Relaxed structures from a DFT study of these cases:
- pinacolborane adsorbed on amorphous SiO2 with 4.1 OH per nm²
- the reaction O-H* + HBpin → O-B(pin)* + H2 (HBpin = pinacolborane) on amorphous SiO2 with 4.1 OH per nm²

They can include metastable forms and reference structures, such as a clean host or a free molecule. Learned potentials proposed many of the starting structures, and made any amorphous part.

A slab (BC6H25O62Si29), relaxed in r2SCAN+rVV10 with the first 34 atoms held:
123
Lattice="12.0481 0 0 -0.1842 12.0409 0 0 0 30" pbc="T T F"
H 6.495 8.504 6
H 1.397 2.37 6.221
H 5.891 4.253 6.189
H 11.44 11.547 6.236
O 0.269 11.59 6.618
O 0.771 2.226 6.933
O 8.161 3.645 7.092
H 10.634 4.226 7.212
Si 6.606 3.958 7.436
Si 6.571 8.685 7.449
Si 0.771 0.764 7.654
O 7.192 10.182 7.744
H 2.94 4.14 7.884
Si 9.444 3.98 8.027
O 5.941 2.668 8.148
O 7.549 7.546 8.092
O 5.076 8.57 8.086
O 2.237 0.405 8.21
O 6.488 5.182 8.481
O 9.145 0.083 8.704
O 11.695 0.874 8.784
O 9.067 5.368 8.81
O 3.884 10.753 8.875
O 9.703 2.679 8.951
Si 7.654 6.183 8.968
Si 7.948 10.878 9
Si 3.326 0.06 9.346
Si 10.2 1.178 9.301
Si 4.285 9.267 9.312
O 8.806 9.659 9.647
O 2.968 8.441 9.835
O 6.863 11.426 10.101
O 5.329 9.28 10.562
O 2.308 11.819 10.685
Si 3.021 4.299 9.325
O 3.027 5.895 9.453
O 4.47 1.163 9.659
Si 5.365 2.513 9.669
O 4.383 3.744 9.99
O 1.802 3.602 10.136
O 7.321 6.417 10.536
Si 2.853 7.019 10.567
O 6.523 2.613 10.813
O 10.35 1.101 10.902
Si 9.192 9.473 11.219
O 1.404 6.776 11.261
O 11.719 3.297 11.521
O 10.672 10.003 11.525
Si 1.286 3.315 11.644
O 4.13 7.03 11.58
O 9.001 7.958 11.712
Si 7.105 11.492 11.706
O 9.03 3.19 11.756
Si 10.444 2.382 11.899
Si 4.963 8.4 11.911
O 7.966 0.861 12.05
Si 7.607 2.435 12.011
Si 7.659 7.078 11.967
Si 1.999 0.278 12.137
O 8.167 10.355 12.103
O 1.927 1.913 12.188
O 0.328 11.777 12.388
O 6.407 7.989 12.492
O 1.695 4.568 12.631
Si 1.177 6.121 12.732
O 5.859 11.329 12.726
Si 11.404 10.584 12.843
O 3.975 9.261 12.852
O 7.951 6.045 13.168
O 2.76 11.627 13.265
O 10.721 1.868 13.393
O 11.723 6.122 13.35
O 0.19 9.32 13.413
O 7.134 2.77 13.521
O 1.963 7.184 13.691
O 10.342 11.259 13.893
Si 3.368 10.279 13.954
Si 1.164 8.447 14.378
Si 5.955 11.282 14.376
Si 10.333 0.742 14.488
H 2.325 2.999 14.465
H 8.028 10.441 14.565
Si 8.264 6.438 14.729
O 9.731 7.155 14.763
O 6.25 0.733 14.948
O 8.787 1.025 14.868
Si 7.388 1.879 14.885
Si 11.219 6.556 14.858
O 2.284 9.494 14.878
O 7.128 10.264 14.863
O 4.566 10.698 14.937
H 7.045 8.307 15.14
H 2.003 1.437 15.24
H 3.626 2.136 15.284
C 2.559 2.37 15.321
O 7.135 7.372 15.377
O 0.181 7.708 15.44
O 8.376 5.077 15.617
O 11.336 0.859 15.745
H 2.348 5.056 15.716
O 11.122 5.267 15.834
H 9.288 4.91 15.917
H 11.698 1.725 15.981
H 11.84 4.635 16.028
H 7.513 3.718 16.085
O 7.205 2.794 16.182
H 3.863 4.515 16.431
C 2.238 3.103 16.599
C 2.781 4.521 16.565
O 0.755 3.234 16.728
H 3.268 0.412 17.126
H 1.507 0.534 17.309
H 2.544 5.066 17.479
C 2.467 0.815 17.747
H 4.744 2.479 17.774
C 2.6 2.323 17.898
B 0.486 3.145 18.088
C 3.944 2.69 18.488
H 11.463 3.403 18.528
H 2.537 0.359 18.735
O 1.541 2.745 18.825
H 3.99 3.741 18.764
H 4.121 2.092 19.382

A slab (BC6H25O62Si29), relaxed in r2SCAN+rVV10 with the first 34 atoms held:
123
Lattice="12.0481 0 0 -0.1842 12.0409 0 0 0 30" pbc="T T F"
H 6.495 8.504 6
H 1.397 2.37 6.221
H 5.891 4.253 6.189
H 11.44 11.547 6.236
O 0.269 11.59 6.618
O 0.771 2.226 6.933
O 8.161 3.645 7.092
H 10.634 4.226 7.212
Si 6.606 3.958 7.436
Si 6.571 8.685 7.449
Si 0.771 0.764 7.654
O 7.192 10.182 7.744
H 2.94 4.14 7.884
Si 9.444 3.98 8.027
O 5.941 2.668 8.148
O 7.549 7.546 8.092
O 5.076 8.57 8.086
O 2.237 0.405 8.21
O 6.488 5.182 8.481
O 9.145 0.083 8.704
O 11.695 0.874 8.784
O 9.067 5.368 8.81
O 3.884 10.753 8.875
O 9.703 2.679 8.951
Si 7.654 6.183 8.968
Si 7.948 10.878 9
Si 3.326 0.06 9.346
Si 10.2 1.178 9.301
Si 4.285 9.267 9.312
O 8.806 9.659 9.647
O 2.968 8.441 9.835
O 6.863 11.426 10.101
O 5.329 9.28 10.562
O 2.308 11.819 10.685
Si 3.013 4.29 9.33
O 3.005 5.886 9.463
O 4.471 1.163 9.66
Si 5.365 2.514 9.668
O 4.384 3.745 9.99
O 1.805 3.577 10.146
O 7.321 6.419 10.535
Si 2.849 7.02 10.57
O 6.532 2.615 10.803
O 10.341 1.089 10.903
Si 9.198 9.47 11.214
O 1.401 6.801 11.27
O 11.725 3.262 11.546
O 10.683 9.996 11.498
O 4.134 7.025 11.574
Si 1.292 3.307 11.661
O 9.002 7.957 11.715
Si 7.105 11.486 11.704
O 9.039 3.172 11.787
Si 10.449 2.351 11.923
Si 4.963 8.395 11.909
Si 7.604 2.431 12.01
Si 7.659 7.076 11.966
Si 2.011 0.281 12.142
O 7.957 0.857 12.056
O 8.177 10.356 12.103
O 1.954 1.919 12.227
O 0.334 11.79 12.377
O 6.408 7.988 12.494
O 1.678 4.582 12.62
Si 1.165 6.132 12.734
O 5.861 11.311 12.723
Si 11.419 10.583 12.812
O 3.971 9.249 12.851
O 7.947 6.033 13.159
O 11.707 6.162 13.339
O 2.772 11.617 13.26
O 10.726 1.818 13.413
O 0.224 9.328 13.37
O 7.098 2.767 13.511
O 1.961 7.179 13.708
O 10.343 11.234 13.859
Si 3.373 10.271 13.954
Si 1.168 8.459 14.367
H 8.005 10.35 14.43
Si 5.958 11.264 14.373
Si 10.289 0.692 14.489
H 2.818 3.48 14.63
Si 8.266 6.409 14.722
O 9.709 7.168 14.754
O 6.226 0.72 14.942
O 8.751 1.022 14.854
Si 7.353 1.874 14.87
Si 11.209 6.596 14.85
O 2.288 9.496 14.882
O 7.142 10.257 14.853
O 4.577 10.67 14.938
H 3.123 5.132 15.191
H 7.012 8.239 15.172
H 3.669 1.347 15.413
H 1.895 1.494 15.414
H 4.346 3.883 15.427
C 3.27 4.074 15.419
O 7.114 7.302 15.394
O 0.158 7.76 15.427
O 8.426 5.036 15.586
O 11.229 0.743 15.8
O 11.161 5.313 15.834
H 9.341 4.892 15.889
C 2.772 1.291 16.031
H 7.532 3.706 16.068
H -0.06 4.859 16.112
O 7.184 2.794 16.167
H 2.685 0.276 16.42
H 10.981 1.298 16.542
O 1.209 3.865 16.726
C 2.692 3.745 16.774
C 2.858 2.255 17.203
H 4.988 2.218 17.487
H 2.826 5.737 17.547
B 0.725 2.904 17.578
C 3.164 4.737 17.822
H 11.623 2.871 17.895
H 4.253 4.748 17.871
O 1.651 2.025 18.013
C 4.081 1.976 18.045
H 4.111 0.915 18.295
H 2.771 4.495 18.81
H 4.072 2.548 18.971

A slab (BC6H25O62Si29), relaxed in r2SCAN+rVV10 with the first 34 atoms held:
123
Lattice="12.0481 0 0 -0.1842 12.0409 0 0 0 30" pbc="T T F"
H 6.495 8.504 6
H 1.397 2.37 6.221
H 5.891 4.253 6.189
H 11.44 11.547 6.236
O 0.269 11.59 6.618
O 0.771 2.226 6.933
O 8.161 3.645 7.092
H 10.634 4.226 7.212
Si 6.606 3.958 7.436
Si 6.571 8.685 7.449
Si 0.771 0.764 7.654
O 7.192 10.182 7.744
H 2.94 4.14 7.884
Si 9.444 3.98 8.027
O 5.941 2.668 8.148
O 7.549 7.546 8.092
O 5.076 8.57 8.086
O 2.237 0.405 8.21
O 6.488 5.182 8.481
O 9.145 0.083 8.704
O 11.695 0.874 8.784
O 9.067 5.368 8.81
O 3.884 10.753 8.875
O 9.703 2.679 8.951
Si 7.654 6.183 8.968
Si 7.948 10.878 9
Si 3.326 0.06 9.346
Si 10.2 1.178 9.301
Si 4.285 9.267 9.312
O 8.806 9.659 9.647
O 2.968 8.441 9.835
O 6.863 11.426 10.101
O 5.329 9.28 10.562
O 2.308 11.819 10.685
Si 3.018 4.298 9.33
O 3.019 5.893 9.463
O 4.471 1.164 9.661
Si 5.366 2.514 9.669
O 4.386 3.747 9.99
O 1.808 3.597 10.152
O 7.311 6.417 10.534
Si 2.848 7.022 10.575
O 6.529 2.62 10.811
O 10.353 1.092 10.901
Si 9.197 9.466 11.215
O 1.403 6.785 11.276
O 11.727 3.279 11.539
O 10.687 9.977 11.499
O 4.126 7.035 11.587
Si 1.293 3.314 11.663
O 8.992 7.953 11.71
Si 7.113 11.491 11.705
O 9.048 3.182 11.767
Si 10.455 2.361 11.911
Si 4.957 8.407 11.914
O 7.974 0.861 12.035
Si 7.618 2.434 12.002
Si 7.644 7.081 11.962
Si 2.007 0.284 12.139
O 8.181 10.359 12.102
O 1.945 1.918 12.212
O 0.332 11.781 12.361
O 6.402 8.001 12.492
O 1.679 4.576 12.643
Si 1.169 6.129 12.747
O 5.872 11.336 12.731
Si 11.437 10.563 12.805
O 3.976 9.271 12.857
O 7.914 6.042 13.166
O 11.701 6.156 13.341
O 2.762 11.632 13.27
O 10.731 1.827 13.401
O 0.253 9.315 13.357
O 7.152 2.76 13.519
O 1.962 7.178 13.711
O 10.373 11.21 13.867
Si 3.372 10.289 13.963
H 3.683 4.59 14.24
Si 1.186 8.457 14.377
Si 5.961 11.29 14.383
Si 10.341 0.678 14.47
H 8.025 10.419 14.535
Si 8.234 6.475 14.714
O 9.691 7.215 14.698
O 8.792 0.954 14.83
H 3.44 2.205 14.819
Si 11.185 6.637 14.825
Si 7.428 1.856 14.869
H 1.987 3.213 14.928
H 5.26 4.092 14.87
H 4.802 5.799 14.888
O 2.295 9.503 14.892
O 7.132 10.265 14.866
O 4.574 10.707 14.941
O 6.262 0.741 14.958
C 4.426 4.782 15.012
H 7.023 8.344 15.14
O 7.104 7.404 15.367
O 0.143 7.775 15.424
C 2.644 2.542 15.486
O 8.381 5.131 15.626
O 11.315 0.741 15.756
H 2.067 1.669 15.796
O 11.115 5.35 15.829
H 9.292 5 15.944
H 7.618 3.72 16.03
O 7.349 2.786 16.165
H 11.374 1.546 16.273
C 3.853 4.627 16.404
O 2.696 5.533 16.535
H 11.752 5.317 16.557
C 3.218 3.226 16.716
H 5.011 2.058 16.931
H 5.148 6.108 17.247
B 1.809 4.888 17.33
H 5.755 4.453 17.412
C 4.861 5.075 17.449
C 4.104 2.278 17.493
O 2.067 3.58 17.566
H 3.569 1.343 17.663
H 0.848 5.437 17.794
H 4.385 2.695 18.457
H 4.44 5.019 18.455

A slab (BC6H25O62Si29), relaxed in r2SCAN+rVV10 with the first 34 atoms held:
123
Lattice="12.0481 0 0 -0.1842 12.0409 0 0 0 30" pbc="T T F"
H 6.495 8.504 6
H 1.397 2.37 6.221
H 5.891 4.253 6.189
H 11.44 11.547 6.236
O 0.269 11.59 6.618
O 0.771 2.226 6.933
O 8.161 3.645 7.092
H 10.634 4.226 7.212
Si 6.606 3.958 7.436
Si 6.571 8.685 7.449
Si 0.771 0.764 7.654
O 7.192 10.182 7.744
H 2.94 4.14 7.884
Si 9.444 3.98 8.027
O 5.941 2.668 8.148
O 7.549 7.546 8.092
O 5.076 8.57 8.086
O 2.237 0.405 8.21
O 6.488 5.182 8.481
O 9.145 0.083 8.704
O 11.695 0.874 8.784
O 9.067 5.368 8.81
O 3.884 10.753 8.875
O 9.703 2.679 8.951
Si 7.654 6.183 8.968
Si 7.948 10.878 9
Si 3.326 0.06 9.346
Si 10.2 1.178 9.301
Si 4.285 9.267 9.312
O 8.806 9.659 9.647
O 2.968 8.441 9.835
O 6.863 11.426 10.101
O 5.329 9.28 10.562
O 2.308 11.819 10.685
Si 3.014 4.291 9.329
O 3 5.887 9.463
O 4.47 1.165 9.661
Si 5.365 2.515 9.669
O 4.385 3.749 9.988
O 1.808 3.574 10.145
O 7.322 6.418 10.536
Si 2.848 7.02 10.572
O 6.528 2.618 10.809
O 10.349 1.095 10.902
Si 9.197 9.47 11.215
O 1.404 6.8 11.279
O 11.727 3.276 11.541
O 10.682 9.998 11.502
O 4.136 7.024 11.572
Si 1.294 3.308 11.661
O 9.003 7.958 11.713
Si 7.108 11.49 11.704
O 9.039 3.18 11.775
Si 10.45 2.365 11.913
Si 4.966 8.394 11.908
O 7.967 0.859 12.041
Si 7.608 2.432 12.009
Si 7.661 7.075 11.967
Si 2.01 0.28 12.142
O 8.177 10.358 12.103
O 1.948 1.916 12.225
O 0.334 11.784 12.383
O 6.41 7.988 12.493
O 1.691 4.578 12.622
Si 1.175 6.126 12.743
O 5.866 11.322 12.726
Si 11.422 10.575 12.816
O 3.976 9.249 12.852
O 7.951 6.036 13.163
O 2.774 11.616 13.257
O 10.725 1.831 13.402
O 11.721 6.149 13.357
O 0.227 9.319 13.37
O 7.122 2.756 13.518
O 1.973 7.177 13.712
O 10.352 11.222 13.879
Si 3.377 10.273 13.952
Si 1.175 8.454 14.368
H 8.01 10.37 14.449
Si 5.961 11.269 14.377
Si 10.308 0.703 14.472
H 2.707 3.573 14.735
Si 8.273 6.42 14.725
O 9.72 7.176 14.747
O 8.758 0.973 14.834
Si 7.378 1.859 14.876
Si 11.215 6.591 14.864
O 2.287 9.502 14.881
O 7.142 10.255 14.854
O 4.578 10.675 14.938
O 6.233 0.721 14.954
H 7.027 8.261 15.156
H 1.824 1.537 15.333
H 3.597 1.397 15.405
H 2.966 5.187 15.416
O 7.129 7.327 15.39
O 0.166 7.761 15.433
H 4.211 3.949 15.589
C 3.132 4.119 15.574
O 8.426 5.052 15.596
O 11.289 0.935 15.736
H 9.343 4.904 15.897
O 11.143 5.324 15.858
C 2.673 1.294 15.974
H 7.567 3.695 16.072
O 7.234 2.778 16.174
H 11.939 4.832 16.169
H 2.58 0.253 16.287
H 11.332 0.3 16.452
O 1.056 3.808 16.826
C 2.532 3.687 16.89
C 2.7 2.171 17.215
H 4.821 2.14 17.571
B 0.548 2.793 17.605
H 2.649 5.619 17.807
H 11.461 2.766 17.949
O 1.474 1.874 17.969
C 2.981 4.601 18.018
C 3.9 1.842 18.075
H 4.068 4.605 18.101
H 3.94 0.765 18.242
H 3.848 2.338 19.043
H 2.558 4.291 18.974

A slab (BC6H25O62Si29), relaxed in r2SCAN+rVV10 with the first 34 atoms held:
123
Lattice="12.0481 0 0 -0.1842 12.0409 0 0 0 30" pbc="T T F"
H 6.495 8.504 6
H 1.397 2.37 6.221
H 5.891 4.253 6.189
H 11.44 11.547 6.236
O 0.269 11.59 6.618
O 0.771 2.226 6.933
O 8.161 3.645 7.092
H 10.634 4.226 7.212
Si 6.606 3.958 7.436
Si 6.571 8.685 7.449
Si 0.771 0.764 7.654
O 7.192 10.182 7.744
H 2.94 4.14 7.884
Si 9.444 3.98 8.027
O 5.941 2.668 8.148
O 7.549 7.546 8.092
O 5.076 8.57 8.086
O 2.237 0.405 8.21
O 6.488 5.182 8.481
O 9.145 0.083 8.704
O 11.695 0.874 8.784
O 9.067 5.368 8.81
O 3.884 10.753 8.875
O 9.703 2.679 8.951
Si 7.654 6.183 8.968
Si 7.948 10.878 9
Si 3.326 0.06 9.346
Si 10.2 1.178 9.301
Si 4.285 9.267 9.312
O 8.806 9.659 9.647
O 2.968 8.441 9.835
O 6.863 11.426 10.101
O 5.329 9.28 10.562
O 2.308 11.819 10.685
Si 3.016 4.294 9.331
O 3.007 5.89 9.461
O 4.471 1.165 9.662
Si 5.369 2.516 9.673
O 4.385 3.748 9.99
O 1.808 3.592 10.158
O 7.316 6.42 10.534
Si 2.845 7.02 10.572
O 6.527 2.626 10.82
O 10.347 1.086 10.902
Si 9.201 9.468 11.212
O 1.397 6.785 11.273
O 10.692 9.983 11.485
O 11.729 3.263 11.552
O 4.127 7.028 11.579
Si 1.295 3.305 11.669
O 8.997 7.956 11.711
Si 7.11 11.484 11.704
O 9.048 3.17 11.787
Si 10.455 2.346 11.923
Si 4.955 8.402 11.909
O 7.958 0.858 12.044
Si 7.612 2.432 12.018
Si 7.648 7.084 11.964
Si 2.019 0.281 12.144
O 8.192 10.365 12.102
O 1.956 1.917 12.223
O 0.343 11.779 12.361
O 6.402 8.004 12.486
O 1.678 4.573 12.647
Si 1.156 6.123 12.739
O 5.868 11.305 12.724
O 3.959 9.256 12.846
Si 11.444 10.561 12.792
O 7.915 6.055 13.171
O 0.253 9.303 13.333
O 2.771 11.626 13.274
O 10.739 1.8 13.407
O 11.699 6.142 13.354
O 7.149 2.753 13.539
O 1.957 7.164 13.711
O 10.396 11.202 13.869
H 3.841 5.216 14.034
Si 3.374 10.275 13.96
H 5.318 4.308 14.384
Si 1.174 8.453 14.362
Si 5.965 11.264 14.375
Si 10.33 0.663 14.48
H 3.277 2.842 14.536
H 5.295 6.075 14.535
H 8.04 10.432 14.528
C 4.715 5.165 14.685
Si 8.216 6.485 14.728
O 9.683 7.215 14.72
O 8.776 0.911 14.821
Si 11.167 6.627 14.837
O 6.261 0.715 14.941
Si 7.426 1.835 14.88
O 2.287 9.492 14.884
O 7.151 10.255 14.856
O 4.584 10.668 14.937
H 7.082 8.413 15.128
O 7.111 7.467 15.347
H 1.612 4.573 15.414
O 0.144 7.765 15.415
H 4.629 2.377 15.585
C 3.579 2.658 15.569
O 8.301 5.137 15.622
O 11.258 0.787 15.798
O 11.048 5.365 15.859
H 3.002 1.815 15.955
H 9.19 4.953 15.961
H 2.936 6.758 16.027
H 7.41 3.682 16.132
C 4.29 5.069 16.135
O 7.401 2.71 16.209
H 11.846 4.928 16.17
C 3.334 3.874 16.447
C 1.863 4.237 16.425
H 10.874 1.162 16.591
C 3.77 6.409 16.634
H 4.578 7.138 16.563
H 1.27 3.347 16.654
O 5.447 4.75 16.967
H 1.638 5.023 17.147
H 3.45 6.348 17.676
O 3.714 3.507 17.801
B 5 3.941 17.972
H 5.659 3.652 18.915

A slab (BC6H25O62Si29), relaxed in r2SCAN+rVV10 with the first 34 atoms held:
123
Lattice="12.0481 0 0 -0.1842 12.0409 0 0 0 30" pbc="T T F"
H 6.495 8.504 6
H 1.397 2.37 6.221
H 5.891 4.253 6.189
H 11.44 11.547 6.236
O 0.269 11.59 6.618
O 0.771 2.226 6.933
O 8.161 3.645 7.092
H 10.634 4.226 7.212
Si 6.606 3.958 7.436
Si 6.571 8.685 7.449
Si 0.771 0.764 7.654
O 7.192 10.182 7.744
H 2.94 4.14 7.884
Si 9.444 3.98 8.027
O 5.941 2.668 8.148
O 7.549 7.546 8.092
O 5.076 8.57 8.086
O 2.237 0.405 8.21
O 6.488 5.182 8.481
O 9.145 0.083 8.704
O 11.695 0.874 8.784
O 9.067 5.368 8.81
O 3.884 10.753 8.875
O 9.703 2.679 8.951
Si 7.654 6.183 8.968
Si 7.948 10.878 9
Si 3.326 0.06 9.346
Si 10.2 1.178 9.301
Si 4.285 9.267 9.312
O 8.806 9.659 9.647
O 2.968 8.441 9.835
O 6.863 11.426 10.101
O 5.329 9.28 10.562
O 2.308 11.819 10.685
Si 3.019 4.298 9.325
O 3.021 5.894 9.456
O 4.47 1.164 9.659
Si 5.365 2.514 9.669
O 4.382 3.745 9.99
O 1.8 3.597 10.134
O 7.322 6.417 10.537
Si 2.852 7.02 10.569
O 6.523 2.616 10.811
O 10.352 1.101 10.902
Si 9.193 9.474 11.218
O 1.403 6.78 11.266
O 11.72 3.296 11.527
O 10.674 10.001 11.522
Si 1.287 3.314 11.644
O 4.13 7.03 11.58
O 9.001 7.959 11.713
Si 7.106 11.494 11.706
O 9.032 3.19 11.759
Si 10.445 2.38 11.902
Si 4.963 8.4 11.912
O 7.967 0.863 12.044
Si 7.607 2.436 12.009
Si 7.659 7.078 11.968
Si 2.001 0.277 12.138
O 8.169 10.358 12.103
O 1.928 1.913 12.189
O 0.332 11.772 12.391
O 6.407 7.989 12.492
O 1.7 4.568 12.627
Si 1.18 6.12 12.736
O 5.861 11.332 12.727
Si 11.407 10.578 12.842
O 3.976 9.262 12.852
O 7.953 6.046 13.17
O 2.765 11.629 13.265
O 10.721 1.861 13.395
O 11.729 6.114 13.36
O 0.191 9.312 13.41
O 7.13 2.768 13.519
O 1.967 7.181 13.697
O 10.345 11.251 13.892
Si 3.369 10.28 13.954
Si 1.167 8.446 14.379
Si 5.955 11.285 14.378
Si 10.328 0.732 14.485
H 2.242 3.043 14.472
H 8.025 10.435 14.542
Si 8.267 6.442 14.73
O 9.736 7.157 14.762
O 8.779 1.011 14.854
Si 7.387 1.876 14.882
Si 11.222 6.556 14.865
O 2.282 9.498 14.877
O 7.13 10.269 14.863
O 4.567 10.697 14.938
O 6.243 0.736 14.952
H 7.049 8.313 15.143
H 1.96 1.461 15.221
H 3.574 2.183 15.242
C 2.504 2.4 15.308
O 7.139 7.377 15.377
O 0.186 7.707 15.445
O 8.38 5.082 15.619
O 11.32 0.85 15.751
H 2.271 5.075 15.765
O 11.117 5.271 15.848
H 9.291 4.919 15.925
H 11.663 1.719 16.003
H 7.53 3.719 16.075
H 11.825 4.632 16.055
O 7.227 2.793 16.179
H 3.809 4.539 16.433
C 2.201 3.104 16.607
C 2.73 4.528 16.591
O 0.72 3.222 16.762
H 3.26 0.413 17.065
H 1.501 0.517 17.276
H 2.507 5.052 17.522
C 2.465 0.797 17.706
H 4.73 2.473 17.725
C 2.59 2.303 17.884
B 0.475 3.108 18.124
C 3.942 2.667 18.457
H 11.457 3.351 18.587
H 2.553 0.323 18.684
O 1.544 2.702 18.835
H 3.988 3.714 18.751
H 4.137 2.054 19.337

A slab (H12O60Si29), relaxed in r2SCAN+rVV10 with the first 34 atoms held:
101
Lattice="12.0481 0 0 -0.1842 12.0409 0 0 0 30" pbc="T T F"
H 6.495 8.504 6
H 1.397 2.37 6.221
H 5.891 4.253 6.189
H 11.44 11.547 6.236
O 0.269 11.59 6.618
O 0.771 2.226 6.933
O 8.161 3.645 7.092
H 10.634 4.226 7.212
Si 6.606 3.958 7.436
Si 6.571 8.685 7.449
Si 0.771 0.764 7.654
O 7.192 10.182 7.744
H 2.94 4.14 7.884
Si 9.444 3.98 8.027
O 5.941 2.668 8.148
O 7.549 7.546 8.092
O 5.076 8.57 8.086
O 2.237 0.405 8.21
O 6.488 5.182 8.481
O 9.145 0.083 8.704
O 11.695 0.874 8.784
O 9.067 5.368 8.81
O 3.884 10.753 8.875
O 9.703 2.679 8.951
Si 7.654 6.183 8.968
Si 7.948 10.878 9
Si 3.326 0.06 9.346
Si 10.2 1.178 9.301
Si 4.285 9.267 9.312
O 8.806 9.659 9.647
O 2.968 8.441 9.835
O 6.863 11.426 10.101
O 5.329 9.28 10.562
O 2.308 11.819 10.685
Si 3.013 4.295 9.33
O 3.012 5.891 9.457
O 4.472 1.164 9.661
Si 5.366 2.515 9.669
O 4.382 3.746 9.988
O 1.805 3.597 10.16
O 7.321 6.419 10.536
Si 2.853 7.019 10.57
O 6.532 2.627 10.806
O 10.348 1.09 10.902
Si 9.199 9.472 11.214
O 1.409 6.784 11.277
O 10.687 9.99 11.495
O 11.73 3.264 11.56
O 4.136 7.027 11.575
Si 1.298 3.307 11.673
O 9 7.96 11.715
Si 7.107 11.49 11.705
O 9.046 3.175 11.785
Si 10.452 2.35 11.923
Si 4.96 8.401 11.91
O 7.958 0.864 12.039
Si 7.607 2.437 12.009
Si 7.653 7.084 11.965
Si 2.015 0.281 12.143
O 8.185 10.365 12.103
O 1.956 1.914 12.22
O 0.339 11.782 12.369
O 6.407 8 12.49
O 1.685 4.57 12.652
Si 1.177 6.122 12.744
O 5.866 11.316 12.726
O 3.963 9.255 12.846
Si 11.433 10.571 12.805
O 7.934 6.05 13.17
O 11.711 6.149 13.345
O 2.769 11.621 13.269
O 10.722 1.808 13.413
O 0.237 9.311 13.355
O 7.12 2.767 13.517
O 1.965 7.168 13.719
O 10.374 11.217 13.87
Si 3.373 10.275 13.957
Si 1.177 8.455 14.366
Si 5.952 11.28 14.379
Si 10.285 0.677 14.481
H 8.019 10.421 14.504
Si 8.231 6.464 14.727
O 9.699 7.185 14.749
O 8.73 0.942 14.808
Si 11.194 6.618 14.833
O 6.212 0.736 14.943
Si 7.369 1.858 14.866
O 2.287 9.496 14.884
O 7.138 10.275 14.867
O 4.577 10.669 14.938
H 7.025 8.343 15.134
O 7.107 7.406 15.366
O 0.153 7.761 15.421
O 8.344 5.114 15.63
O 11.184 0.805 15.819
O 11.113 5.333 15.841
H 9.247 4.942 15.94
H 7.532 3.707 16.059
H 11.909 4.851 16.071
O 7.318 2.761 16.18
H 10.759 1.132 16.613

A slab (H12O60Si29), relaxed in r2SCAN+rVV10 with the first 34 atoms held:
101
Lattice="12.0481 0 0 -0.1842 12.0409 0 0 0 30" pbc="T T F"
H 6.495 8.504 6
H 1.397 2.37 6.221
H 5.891 4.253 6.189
H 11.44 11.547 6.236
O 0.269 11.59 6.618
O 0.771 2.226 6.933
O 8.161 3.645 7.092
H 10.634 4.226 7.212
Si 6.606 3.958 7.436
Si 6.571 8.685 7.449
Si 0.771 0.764 7.654
O 7.192 10.182 7.744
H 2.94 4.14 7.884
Si 9.444 3.98 8.027
O 5.941 2.668 8.148
O 7.549 7.546 8.092
O 5.076 8.57 8.086
O 2.237 0.405 8.21
O 6.488 5.182 8.481
O 9.145 0.083 8.704
O 11.695 0.874 8.784
O 9.067 5.368 8.81
O 3.884 10.753 8.875
O 9.703 2.679 8.951
Si 7.654 6.183 8.968
Si 7.948 10.878 9
Si 3.326 0.06 9.346
Si 10.2 1.178 9.301
Si 4.285 9.267 9.312
O 8.806 9.659 9.647
O 2.968 8.441 9.835
O 6.863 11.426 10.101
O 5.329 9.28 10.562
O 2.308 11.819 10.685
Si 3.016 4.297 9.329
O 3.017 5.893 9.459
O 4.471 1.164 9.66
Si 5.362 2.514 9.666
O 4.386 3.748 9.988
O 1.809 3.59 10.15
O 7.312 6.415 10.536
Si 2.849 7.02 10.573
O 6.528 2.619 10.806
O 10.336 1.089 10.903
Si 9.202 9.467 11.214
O 1.406 6.78 11.275
O 11.729 3.275 11.536
O 10.689 9.98 11.502
O 4.134 7.031 11.578
Si 1.298 3.312 11.665
O 9 7.949 11.707
Si 7.106 11.471 11.713
O 9.042 3.176 11.761
Si 10.456 2.361 11.908
Si 4.954 8.407 11.912
Si 7.612 2.434 11.995
Si 7.648 7.091 11.958
Si 1.998 0.281 12.136
O 7.933 0.856 12.081
O 8.184 10.352 12.091
O 1.942 1.914 12.214
O 0.323 11.781 12.354
O 6.404 8.004 12.491
O 1.698 4.57 12.637
Si 1.181 6.119 12.747
O 5.865 11.275 12.735
Si 11.422 10.572 12.816
O 3.964 9.26 12.855
O 7.918 6.049 13.166
O 2.747 11.623 13.265
O 10.718 1.835 13.4
O 11.723 6.139 13.354
O 0.231 9.32 13.375
O 7.148 2.796 13.515
O 1.973 7.178 13.706
O 10.369 11.236 13.872
Si 3.355 10.282 13.956
Si 1.171 8.448 14.372
Si 5.963 11.243 14.387
Si 10.335 0.691 14.479
Si 8.29 6.42 14.704
O 9.73 7.158 14.745
Si 7.4 1.843 14.815
H 7.212 9.417 14.795
O 6.266 0.716 14.926
O 8.813 1.066 14.905
Si 11.229 6.565 14.869
O 2.284 9.492 14.889
O 7.195 10.375 14.942
O 4.548 10.707 14.939
O 7.151 7.465 15.243
O 0.171 7.739 15.433
O 8.476 5.136 15.662
O 11.321 0.779 15.759
H 7.851 4.394 15.786
O 11.268 5.293 15.867
H 10.38 4.941 16.033
H 11.496 1.645 16.131
O 7.214 2.879 16.069
H 7.103 7.578 16.196
H 7.172 2.505 16.951
